Relaxed structures from a DFT study of Mg on Rh's site at the 1/2⟨110⟩ edge dislocation in Rh (Fm-3m)

They can include metastable forms and reference structures, such as a clean host or a free molecule. Learned potentials proposed many of the starting structures, and made any amorphous part.

The defect in the dipole's cell (MgRh743), relaxed in PBEsol with the first 502 atoms held:
744
Lattice="41.6992 0 0 0.0692 26.1953 2.3156 0 0 9.2623" pbc="T T T"
Rh 16.78 1.034 0.742
Rh 36.153 1.019 0.745
Rh 14 1.176 0.719
Rh 11.214 1.309 0.691
Rh 22.491 7.32 0.716
Rh 25.157 7.276 0.715
Rh 27.825 7.275 0.715
Rh 30.493 7.317 0.715
Rh 19.832 7.403 0.717
Rh 33.156 7.396 0.716
Rh 17.188 7.516 0.725
Rh 35.806 7.503 0.72
Rh 38.43 7.634 0.739
Rh 25.084 0.738 0.801
Rh 27.861 0.737 0.801
Rh 22.314 0.795 0.788
Rh 30.628 0.792 0.788
Rh 19.55 0.901 0.766
Rh 33.389 0.894 0.767
Rh 14.578 7.658 0.751
Rh 12.017 7.824 0.811
Rh 41.007 7.792 0.788
Rh 1.848 7.905 0.868
Rh 4.384 7.889 0.949
Rh 9.481 7.899 0.9
Rh 6.939 7.875 0.963
Rh 7.033 3.547 1.344
Rh 12.718 3.399 1.441
Rh 1.308 3.503 1.411
Rh 9.903 3.521 1.391
Rh 4.162 3.551 1.354
Rh 23.942 16.073 1.432
Rh 26.51 16.068 1.42
Rh 29.078 16.066 1.433
Rh 23.738 2.932 1.529
Rh 26.478 2.904 1.532
Rh 29.216 2.93 1.529
Rh 20.998 3.008 1.517
Rh 31.953 3.004 1.519
Rh 18.252 3.119 1.499
Rh 34.696 3.109 1.502
Rh 37.447 3.234 1.481
Rh 15.493 3.253 1.474
Rh 40.213 3.371 1.452
Rh 21.224 9.548 1.485
Rh 23.859 9.484 1.477
Rh 26.498 9.463 1.474
Rh 29.138 9.481 1.477
Rh 31.776 9.541 1.483
Rh 18.597 9.649 1.496
Rh 34.407 9.638 1.492
Rh 15.987 9.783 1.515
Rh 37.022 9.764 1.509
Rh 13.395 9.936 1.548
Rh 21.361 16.123 1.467
Rh 31.661 16.115 1.47
Rh 34.248 16.243 1.51
Rh 18.775 16.253 1.508
Rh 16.181 16.405 1.539
Rh 10.809 10.058 1.59
Rh 13.569 16.535 1.557
Rh 5.607 5.671 1.94
Rh 2.731 5.662 2.002
Rh 8.459 5.662 1.965
Rh 11.401 5.601 2.108
Rh 25.235 18.293 2.093
Rh 27.79 18.286 2.097
Rh 16.992 5.339 2.244
Rh 35.967 5.327 2.25
Rh 14.24 5.472 2.208
Rh 38.702 5.452 2.223
Rh 41.498 5.583 2.156
Rh 22.575 11.704 2.241
Rh 25.194 11.664 2.229
Rh 27.812 11.662 2.229
Rh 30.432 11.698 2.241
Rh 22.695 18.273 2.163
Rh 30.329 18.262 2.172
Rh 20.159 18.365 2.249
Rh 22.426 5.138 2.272
Rh 25.132 5.09 2.277
Rh 27.836 5.09 2.277
Rh 30.541 5.136 2.273
Rh 19.714 5.225 2.262
Rh 33.25 5.219 2.264
Rh 19.958 11.789 2.258
Rh 33.052 11.78 2.257
Rh 17.351 11.916 2.278
Rh 35.662 11.901 2.276
Rh 14.754 12.065 2.305
Rh 12.157 12.201 2.336
Rh 32.866 18.359 2.256
Rh 17.592 18.531 2.305
Rh 14.976 18.669 2.328
Rh 18.145 25.012 2.33
Rh 34.92 25 2.33
Rh 15.367 25.154 2.306
Rh 12.598 25.284 2.283
Rh 23.721 24.787 2.385
Rh 26.539 24.764 2.396
Rh 29.353 24.784 2.384
Rh 20.931 24.876 2.357
Rh 32.139 24.871 2.355
Rh 15.391 1.105 3.046
Rh 37.538 1.086 3.05
Rh 12.607 1.247 3.021
Rh 9.82 1.358 2.991
Rh 23.824 7.293 3.031
Rh 26.491 7.27 3.03
Rh 29.16 7.291 3.031
Rh 21.16 7.357 3.032
Rh 31.826 7.352 3.031
Rh 34.484 7.447 3.033
Rh 18.507 7.456 3.035
Rh 15.878 7.583 3.05
Rh 37.122 7.566 3.042
Rh 21.312 13.932 3.018
Rh 23.912 13.874 2.99
Rh 26.507 13.86 2.98
Rh 29.102 13.869 2.991
Rh 31.704 13.924 3.019
Rh 34.305 14.039 3.05
Rh 26.473 0.73 3.118
Rh 20.932 0.843 3.093
Rh 23.698 0.76 3.112
Rh 29.246 0.758 3.112
Rh 32.009 0.839 3.093
Rh 18.166 0.966 3.069
Rh 34.77 0.955 3.071
Rh 13.291 7.742 3.093
Rh 39.725 7.71 3.074
Rh 0.58 7.864 3.14
Rh 18.713 14.05 3.051
Rh 16.117 14.2 3.079
Rh 13.514 14.338 3.102
Rh 16.527 20.783 3.133
Rh 13.798 20.905 3.111
Rh 3.115 7.908 3.229
Rh 10.748 7.88 3.169
Rh 19.302 20.645 3.183
Rh 33.753 20.635 3.176
Rh 5.66 7.875 3.282
Rh 8.213 7.888 3.255
Rh 22.202 20.537 3.324
Rh 30.872 20.53 3.307
Rh 25.11 20.503 3.421
Rh 27.954 20.499 3.417
Rh 2.727 3.541 3.696
Rh 5.598 3.55 3.658
Rh 8.47 3.543 3.677
Rh 11.318 3.47 3.736
Rh 25.227 16.07 3.738
Rh 27.792 16.065 3.739
Rh 25.108 2.911 3.847
Rh 27.847 2.91 3.847
Rh 22.369 2.965 3.84
Rh 30.584 2.962 3.841
Rh 19.627 3.06 3.824
Rh 33.324 3.054 3.827
Rh 16.875 3.184 3.803
Rh 36.07 3.17 3.808
Rh 14.108 3.325 3.774
Rh 38.828 3.302 3.783
Rh 41.604 3.441 3.75
Rh 22.541 9.511 3.796
Rh 25.179 9.468 3.791
Rh 27.818 9.467 3.79
Rh 30.457 9.506 3.795
Rh 19.909 9.594 3.805
Rh 33.093 9.586 3.803
Rh 17.29 9.713 3.82
Rh 35.717 9.698 3.815
Rh 38.323 9.835 3.837
Rh 14.689 9.859 3.846
Rh 22.653 16.088 3.763
Rh 30.368 16.08 3.765
Rh 20.069 16.18 3.804
Rh 32.954 16.171 3.806
Rh 17.48 16.331 3.841
Rh 12.102 10.006 3.884
Rh 9.517 10.087 3.924
Rh 14.877 16.474 3.865
Rh 20.824 22.717 3.941
Rh 32.239 22.713 3.938
Rh 18.038 22.864 3.904
Rh 15.274 23.003 3.876
Rh 23.664 22.631 3.999
Rh 26.537 22.621 4.026
Rh 29.408 22.625 3.994
Rh 9.921 5.642 4.338
Rh 4.181 5.672 4.271
Rh 7.027 5.668 4.258
Rh 1.252 5.631 4.398
Rh 23.962 18.278 4.437
Rh 26.513 18.297 4.4
Rh 29.061 18.266 4.444
Rh 15.623 5.404 4.545
Rh 12.839 5.542 4.488
Rh 40.089 5.519 4.515
Rh 26.503 11.659 4.543
Rh 21.428 18.301 4.524
Rh 31.596 18.293 4.532
Rh 23.779 5.109 4.591
Rh 26.484 5.084 4.593
Rh 29.188 5.107 4.591
Rh 21.071 5.178 4.583
Rh 31.895 5.173 4.585
Rh 18.355 5.279 4.57
Rh 34.607 5.27 4.573
Rh 37.33 5.388 4.554
Rh 21.266 11.741 4.565
Rh 23.885 11.679 4.55
Rh 29.122 11.675 4.55
Rh 31.743 11.733 4.564
Rh 18.653 11.848 4.583
Rh 34.359 11.836 4.581
Rh 16.052 11.989 4.606
Rh 13.456 12.138 4.636
Rh 18.882 18.449 4.597
Rh 16.289 18.604 4.635
Rh 16.755 25.083 4.633
Rh 13.981 25.221 4.61
Rh 22.324 24.823 4.688
Rh 25.126 24.769 4.709
Rh 27.951 24.767 4.708
Rh 30.748 24.82 4.686
Rh 19.538 24.941 4.658
Rh 33.53 24.933 4.658
Rh 11.214 1.309 5.322
Rh 22.491 7.32 5.347
Rh 25.157 7.276 5.346
Rh 27.825 7.275 5.346
Rh 30.493 7.317 5.347
Rh 19.832 7.403 5.348
Rh 33.156 7.396 5.347
Rh 22.613 13.896 5.318
Rh 25.21 13.864 5.298
Rh 27.803 13.86 5.298
Rh 30.403 13.889 5.319
Rh 20.012 13.984 5.35
Rh 25.084 0.738 5.432
Rh 27.861 0.737 5.432
Rh 22.314 0.795 5.419
Rh 30.628 0.792 5.419
Rh 19.55 0.901 5.397
Rh 33.389 0.894 5.398
Rh 16.78 1.034 5.373
Rh 36.153 1.019 5.376
Rh 14 1.176 5.35
Rh 17.188 7.516 5.356
Rh 35.806 7.503 5.351
Rh 38.43 7.634 5.37
Rh 14.578 7.658 5.382
Rh 12.017 7.824 5.443
Rh 41.007 7.792 5.419
Rh 33.005 13.975 5.351
Rh 17.415 14.124 5.381
Rh 14.817 14.272 5.407
Rh 15.16 20.847 5.436
Rh 1.848 7.905 5.5
Rh 9.481 7.899 5.531
Rh 32.336 20.574 5.542
Rh 17.906 20.715 5.468
Rh 4.384 7.889 5.58
Rh 6.939 7.875 5.594
Rh 20.728 20.582 5.555
Rh 23.672 20.511 5.707
Rh 26.531 20.5 5.743
Rh 29.397 20.505 5.696
Rh 1.308 3.503 6.042
Rh 7.033 3.547 5.975
Rh 9.903 3.521 6.022
Rh 4.162 3.551 5.985
Rh 20.998 3.008 6.148
Rh 18.252 3.119 6.13
Rh 34.696 3.109 6.133
Rh 37.447 3.234 6.112
Rh 15.493 3.252 6.105
Rh 12.718 3.399 6.072
Rh 40.213 3.371 6.083
Rh 21.224 9.548 6.116
Rh 23.859 9.484 6.108
Rh 26.498 9.463 6.105
Rh 29.138 9.481 6.108
Rh 31.776 9.541 6.114
Rh 18.597 9.649 6.127
Rh 34.407 9.638 6.123
Rh 15.987 9.783 6.147
Rh 37.022 9.764 6.14
Rh 21.361 16.123 6.098
Rh 23.942 16.073 6.063
Rh 26.51 16.068 6.051
Rh 29.078 16.066 6.064
Rh 31.661 16.115 6.101
Rh 34.248 16.243 6.141
Rh 18.775 16.253 6.139
Rh 23.738 2.932 6.16
Rh 26.478 2.904 6.163
Rh 29.216 2.93 6.161
Rh 31.953 3.004 6.15
Rh 13.395 9.936 6.179
Rh 10.809 10.058 6.221
Rh 16.181 16.405 6.17
Rh 13.569 16.535 6.188
Rh 19.427 22.79 6.237
Rh 33.633 22.782 6.235
Rh 16.654 22.935 6.205
Rh 13.897 23.066 6.181
Rh 25.101 22.624 6.336
Rh 27.972 22.62 6.333
Rh 22.235 22.659 6.284
Rh 30.832 22.655 6.279
Rh 2.731 5.662 6.633
Rh 5.607 5.671 6.571
Rh 8.459 5.662 6.597
Rh 11.401 5.601 6.739
Rh 25.235 18.293 6.724
Rh 27.79 18.286 6.728
Rh 14.24 5.472 6.839
Rh 41.498 5.583 6.787
Rh 22.695 18.273 6.794
Rh 30.329 18.262 6.803
Rh 22.426 5.138 6.903
Rh 25.132 5.09 6.908
Rh 27.836 5.09 6.908
Rh 30.541 5.136 6.904
Rh 19.714 5.225 6.893
Rh 33.25 5.219 6.895
Rh 16.992 5.339 6.875
Rh 35.967 5.327 6.881
Rh 38.702 5.452 6.854
Rh 22.575 11.704 6.872
Rh 25.194 11.664 6.86
Rh 27.812 11.662 6.861
Rh 30.432 11.698 6.872
Rh 19.958 11.789 6.889
Rh 33.052 11.78 6.888
Rh 17.351 11.916 6.909
Rh 35.662 11.901 6.907
Rh 14.754 12.065 6.936
Rh 20.159 18.365 6.88
Rh 32.866 18.359 6.887
Rh 17.592 18.531 6.936
Rh 15.367 25.154 6.937
Rh 12.598 25.284 6.914
Rh 12.157 12.201 6.967
Rh 14.976 18.669 6.959
Rh 23.721 24.787 7.016
Rh 26.539 24.764 7.027
Rh 29.353 24.784 7.015
Rh 20.931 24.876 6.988
Rh 32.139 24.871 6.986
Rh 18.145 25.012 6.961
Rh 34.92 25 6.961
Rh 9.82 1.358 7.622
Rh 21.312 13.932 7.649
Rh 23.912 13.874 7.621
Rh 26.507 13.86 7.611
Rh 29.102 13.869 7.622
Rh 31.704 13.924 7.65
Rh 26.473 0.73 7.749
Rh 20.932 0.843 7.724
Rh 23.698 0.76 7.743
Rh 29.246 0.758 7.742
Rh 32.009 0.839 7.724
Rh 18.166 0.966 7.7
Rh 34.77 0.955 7.702
Rh 15.391 1.105 7.677
Rh 37.538 1.086 7.681
Rh 12.607 1.247 7.652
Rh 23.824 7.293 7.662
Rh 26.491 7.27 7.661
Rh 29.16 7.291 7.662
Rh 21.16 7.357 7.663
Rh 31.826 7.352 7.662
Rh 34.484 7.447 7.663
Rh 18.507 7.456 7.666
Rh 15.878 7.583 7.681
Rh 37.122 7.566 7.673
Rh 13.291 7.742 7.723
Rh 39.725 7.71 7.705
Rh 34.305 14.039 7.682
Rh 18.713 14.05 7.682
Rh 16.117 14.2 7.711
Rh 13.514 14.338 7.733
Rh 13.798 20.905 7.742
Rh 0.58 7.864 7.771
Rh 10.748 7.88 7.8
Rh 19.302 20.645 7.814
Rh 33.753 20.635 7.808
Rh 16.527 20.783 7.764
Rh 3.115 7.909 7.86
Rh 5.66 7.875 7.913
Rh 8.213 7.888 7.885
Rh 30.872 20.53 7.938
Rh 22.202 20.537 7.955
Rh 27.955 20.499 8.048
Rh 25.11 20.503 8.052
Rh 2.727 3.541 8.327
Rh 5.598 3.55 8.288
Rh 8.47 3.543 8.308
Rh 16.874 3.183 8.434
Rh 36.07 3.17 8.439
Rh 14.108 3.325 8.405
Rh 38.828 3.302 8.414
Rh 41.604 3.441 8.381
Rh 11.318 3.469 8.366
Rh 22.541 9.511 8.427
Rh 25.179 9.468 8.421
Rh 27.818 9.467 8.421
Rh 30.457 9.506 8.426
Rh 19.909 9.594 8.436
Rh 33.093 9.586 8.434
Rh 35.717 9.698 8.446
Rh 22.653 16.088 8.394
Rh 25.227 16.07 8.369
Rh 27.792 16.065 8.37
Rh 30.368 16.08 8.396
Rh 20.069 16.18 8.434
Rh 32.954 16.171 8.437
Rh 25.108 2.911 8.478
Rh 27.847 2.91 8.478
Rh 22.369 2.965 8.471
Rh 30.584 2.962 8.472
Rh 19.627 3.06 8.455
Rh 33.324 3.054 8.457
Rh 17.29 9.713 8.451
Rh 38.323 9.835 8.468
Rh 14.689 9.859 8.477
Rh 12.102 10.006 8.515
Rh 17.48 16.331 8.471
Rh 14.877 16.474 8.496
Rh 18.038 22.864 8.535
Rh 15.274 23.003 8.507
Rh 9.517 10.087 8.555
Rh 23.664 22.631 8.631
Rh 29.408 22.625 8.625
Rh 20.824 22.717 8.572
Rh 32.239 22.713 8.569
Rh 26.537 22.621 8.657
Rh 4.181 5.672 8.902
Rh 7.027 5.668 8.889
Rh 1.251 5.631 9.029
Rh 9.921 5.642 8.969
Rh 26.513 18.297 9.031
Rh 12.839 5.542 9.119
Rh 40.089 5.519 9.145
Rh 23.962 18.278 9.068
Rh 29.061 18.266 9.075
Rh 23.779 5.109 9.221
Rh 26.484 5.084 9.224
Rh 29.188 5.107 9.222
Rh 21.071 5.178 9.214
Rh 31.895 5.173 9.216
Rh 18.355 5.279 9.201
Rh 34.607 5.27 9.204
Rh 15.623 5.404 9.176
Rh 37.33 5.388 9.185
Rh 21.266 11.741 9.196
Rh 23.885 11.679 9.181
Rh 26.503 11.659 9.174
Rh 29.122 11.675 9.181
Rh 31.743 11.733 9.195
Rh 18.653 11.848 9.214
Rh 34.359 11.836 9.212
Rh 16.052 11.989 9.237
Rh 21.428 18.301 9.155
Rh 31.596 18.293 9.163
Rh 18.882 18.449 9.228
Rh 13.981 25.221 9.241
Rh 13.456 12.138 9.266
Rh 16.289 18.604 9.266
Rh 22.324 24.823 9.319
Rh 25.126 24.769 9.34
Rh 27.95 24.767 9.339
Rh 30.748 24.82 9.317
Rh 19.538 24.941 9.289
Rh 33.53 24.933 9.288
Rh 16.755 25.083 9.264
Rh 22.613 13.896 9.949
Rh 25.21 13.864 9.928
Rh 27.803 13.861 9.929
Rh 30.403 13.889 9.95
Rh 20.012 13.984 9.981
Rh 33.005 13.975 9.982
Rh 17.415 14.124 10.012
Rh 14.817 14.272 10.038
Rh 17.906 20.715 10.099
Rh 15.16 20.847 10.066
Rh 20.728 20.582 10.186
Rh 32.336 20.574 10.173
Rh 23.673 20.511 10.338
Rh 29.397 20.505 10.327
Rh 26.531 20.5 10.374
Rh 16.654 22.935 10.836
Rh 13.897 23.066 10.812
Rh 22.235 22.659 10.915
Rh 30.833 22.655 10.91
Rh 19.427 22.79 10.867
Rh 33.633 22.782 10.866
Rh 25.101 22.624 10.966
Rh 27.972 22.619 10.964
Rh 38.925 1.153 0.724
Rh 0.005 1.286 0.7
Rh 2.791 1.381 0.671
Rh 5.601 1.408 0.655
Rh 8.422 1.39 0.664
Rh 39.62 9.911 1.538
Rh 36.843 16.389 1.539
Rh 0.508 10.043 1.577
Rh 3.093 10.103 1.613
Rh 5.663 10.102 1.631
Rh 8.229 10.1 1.623
Rh 39.457 16.518 1.559
Rh 0.386 16.617 1.57
Rh 10.942 16.632 1.567
Rh 3.026 16.692 1.584
Rh 5.667 16.706 1.58
Rh 8.305 16.691 1.575
Rh 7.062 25.436 2.249
Rh 38.263 12.042 2.299
Rh 40.863 12.184 2.33
Rh 35.436 18.519 2.308
Rh 38.053 18.652 2.327
Rh 1.658 18.845 2.322
Rh 12.331 18.78 2.334
Rh 40.705 18.762 2.332
Rh 4.343 18.894 2.321
Rh 7.002 18.896 2.332
Rh 9.673 18.858 2.332
Rh 37.693 25.136 2.309
Rh 40.458 25.262 2.287
Rh 1.518 25.372 2.265
Rh 4.287 25.434 2.25
Rh 9.834 25.386 2.261
Rh 1.766 12.269 2.36
Rh 4.365 12.304 2.383
Rh 6.958 12.312 2.388
Rh 9.556 12.28 2.368
Rh 40.313 1.222 3.029
Rh 1.398 1.34 3.001
Rh 4.191 1.402 2.977
Rh 7.015 1.405 2.973
Rh 36.902 14.182 3.077
Rh 39.503 14.318 3.098
Rh 0.416 14.413 3.113
Rh 10.901 14.439 3.119
Rh 3.044 14.488 3.133
Rh 5.669 14.498 3.137
Rh 8.284 14.495 3.134
Rh 36.519 20.768 3.131
Rh 39.246 20.886 3.113
Rh 0.271 20.98 3.105
Rh 11.085 21.004 3.097
Rh 2.968 21.079 3.076
Rh 5.661 21.08 3.095
Rh 8.376 21.066 3.093
Rh 35.544 16.318 3.842
Rh 1.568 23.203 3.842
Rh 9.783 23.215 3.841
Rh 4.304 23.26 3.834
Rh 7.043 23.263 3.835
Rh 40.914 9.982 3.872
Rh 1.802 10.083 3.913
Rh 4.38 10.104 3.942
Rh 6.946 10.1 3.946
Rh 38.146 16.454 3.865
Rh 1.698 16.638 3.883
Rh 12.257 16.589 3.878
Rh 40.769 16.572 3.878
Rh 4.353 16.684 3.889
Rh 6.986 16.705 3.892
Rh 9.625 16.665 3.886
Rh 35.018 22.852 3.903
Rh 37.778 22.986 3.877
Rh 12.525 23.124 3.856
Rh 40.527 23.103 3.857
Rh 36.963 11.97 4.603
Rh 39.561 12.114 4.63
Rh 34.146 18.441 4.602
Rh 36.746 18.589 4.638
Rh 13.655 18.728 4.648
Rh 39.365 18.711 4.649
Rh 36.307 25.069 4.634
Rh 39.076 25.201 4.612
Rh 0.139 25.323 4.59
Rh 11.217 25.341 4.586
Rh 2.901 25.406 4.572
Rh 5.674 25.444 4.563
Rh 8.451 25.418 4.568
Rh 0.463 12.231 4.661
Rh 10.856 12.248 4.668
Rh 3.066 12.299 4.69
Rh 5.663 12.307 4.705
Rh 8.257 12.299 4.696
Rh 0.315 18.807 4.651
Rh 10.996 18.824 4.65
Mg 3.001 18.881 4.653
Rh 5.689 18.902 4.652
Rh 8.35 18.883 4.651
Rh 0.005 1.285 5.331
Rh 2.791 1.38 5.303
Rh 5.602 1.407 5.287
Rh 8.421 1.389 5.295
Rh 38.926 1.152 5.355
Rh 35.604 14.11 5.38
Rh 38.204 14.253 5.404
Rh 12.209 14.394 5.426
Rh 40.814 14.378 5.423
Rh 1.733 14.462 5.441
Rh 9.59 14.474 5.443
Rh 37.882 20.831 5.436
Rh 40.603 20.94 5.42
Rh 1.602 21.045 5.415
Rh 9.732 21.043 5.41
Rh 12.441 20.958 5.418
Rh 4.333 21.099 5.41
Rh 7.025 21.084 5.405
Rh 4.354 14.504 5.453
Rh 6.971 14.51 5.453
Rh 35.144 20.702 5.464
Rh 39.62 9.909 6.169
Rh 0.508 10.042 6.208
Rh 3.093 10.102 6.245
Rh 36.844 16.389 6.171
Rh 39.458 16.52 6.188
Rh 0.396 16.627 6.193
Rh 10.941 16.632 6.199
Rh 3.025 16.666 6.218
Rh 5.656 16.716 6.202
Rh 8.304 16.693 6.204
Rh 36.399 22.921 6.205
Rh 39.149 23.048 6.183
Rh 0.186 23.167 6.168
Rh 2.935 23.236 6.15
Rh 8.418 23.247 6.153
Rh 11.153 23.175 6.163
Rh 5.685 23.281 6.153
Rh 5.663 10.101 6.263
Rh 8.23 10.098 6.254
Rh 38.263 12.043 6.93
Rh 35.437 18.519 6.939
Rh 37.692 25.136 6.94
Rh 40.461 25.26 6.917
Rh 1.521 25.372 6.896
Rh 4.285 25.434 6.882
Rh 7.06 25.434 6.879
Rh 9.835 25.386 6.892
Rh 40.861 12.181 6.959
Rh 1.764 12.27 6.991
Rh 4.367 12.305 7.015
Rh 6.959 12.308 7.017
Rh 9.556 12.281 6.999
Rh 38.053 18.653 6.964
Rh 1.658 18.845 6.982
Rh 12.331 18.78 6.965
Rh 40.704 18.765 6.97
Rh 4.344 18.893 6.982
Rh 7.002 18.899 6.971
Rh 9.674 18.858 6.969
Rh 1.398 1.341 7.631
Rh 4.191 1.402 7.607
Rh 7.015 1.404 7.604
Rh 40.314 1.221 7.659
Rh 36.903 14.182 7.708
Rh 39.507 14.319 7.729
Rh 0.424 14.428 7.747
Rh 39.245 20.887 7.741
Rh 0.257 20.989 7.727
Rh 2.968 21.049 7.711
Rh 11.086 21.004 7.729
Rh 5.675 21.089 7.717
Rh 8.377 21.068 7.721
Rh 10.9 14.44 7.75
Rh 3.044 14.479 7.772
Rh 5.662 14.513 7.77
Rh 8.281 14.496 7.765
Rh 36.518 20.768 7.763
Rh 40.914 9.982 8.503
Rh 1.802 10.083 8.544
Rh 35.544 16.317 8.473
Rh 38.148 16.456 8.496
Rh 12.257 16.588 8.509
Rh 40.769 16.572 8.508
Rh 1.707 16.657 8.522
Rh 4.345 16.702 8.527
Rh 6.986 16.704 8.521
Rh 9.624 16.667 8.517
Rh 35.018 22.852 8.534
Rh 37.777 22.986 8.509
Rh 12.525 23.124 8.487
Rh 40.523 23.105 8.492
Rh 1.566 23.2 8.468
Rh 9.784 23.216 8.473
Rh 4.306 23.258 8.46
Rh 7.047 23.264 8.469
Rh 4.38 10.105 8.573
Rh 6.945 10.101 8.577
Rh 36.963 11.97 9.233
Rh 34.144 18.441 9.233
Rh 39.075 25.201 9.245
Rh 0.139 25.32 9.223
Rh 11.217 25.341 9.218
Rh 2.902 25.402 9.206
Rh 5.675 25.441 9.196
Rh 8.451 25.418 9.2
Rh 39.562 12.114 9.26
Rh 0.463 12.234 9.29
Rh 10.856 12.248 9.299
Rh 3.066 12.301 9.318
Rh 5.663 12.31 9.334
Rh 8.257 12.299 9.326
Rh 36.74 18.589 9.269
Rh 13.657 18.728 9.279
Rh 39.37 18.711 9.281
Rh 0.319 18.808 9.283
Rh 11.004 18.823 9.282
Rh 3 18.875 9.283
Rh 5.684 18.901 9.283
Rh 8.344 18.883 9.282
Rh 36.307 25.069 9.266
Rh 35.604 14.11 10.011
Rh 38.203 14.253 10.035
Rh 1.615 21.026 10.037
Rh 9.731 21.041 10.041
Rh 12.441 20.958 10.05
Rh 4.32 21.078 10.032
Rh 7.026 21.085 10.039
Rh 12.209 14.394 10.057
Rh 40.811 14.378 10.052
Rh 1.732 14.465 10.076
Rh 4.355 14.506 10.088
Rh 6.974 14.508 10.083
Rh 9.592 14.473 10.074
Rh 35.144 20.702 10.095
Rh 37.884 20.83 10.066
Rh 40.602 20.941 10.054
Rh 36.4 22.92 10.836
Rh 39.152 23.047 10.814
Rh 0.199 23.155 10.796
Rh 2.936 23.247 10.774
Rh 8.414 23.246 10.784
Rh 11.153 23.174 10.794
Rh 5.672 23.267 10.78
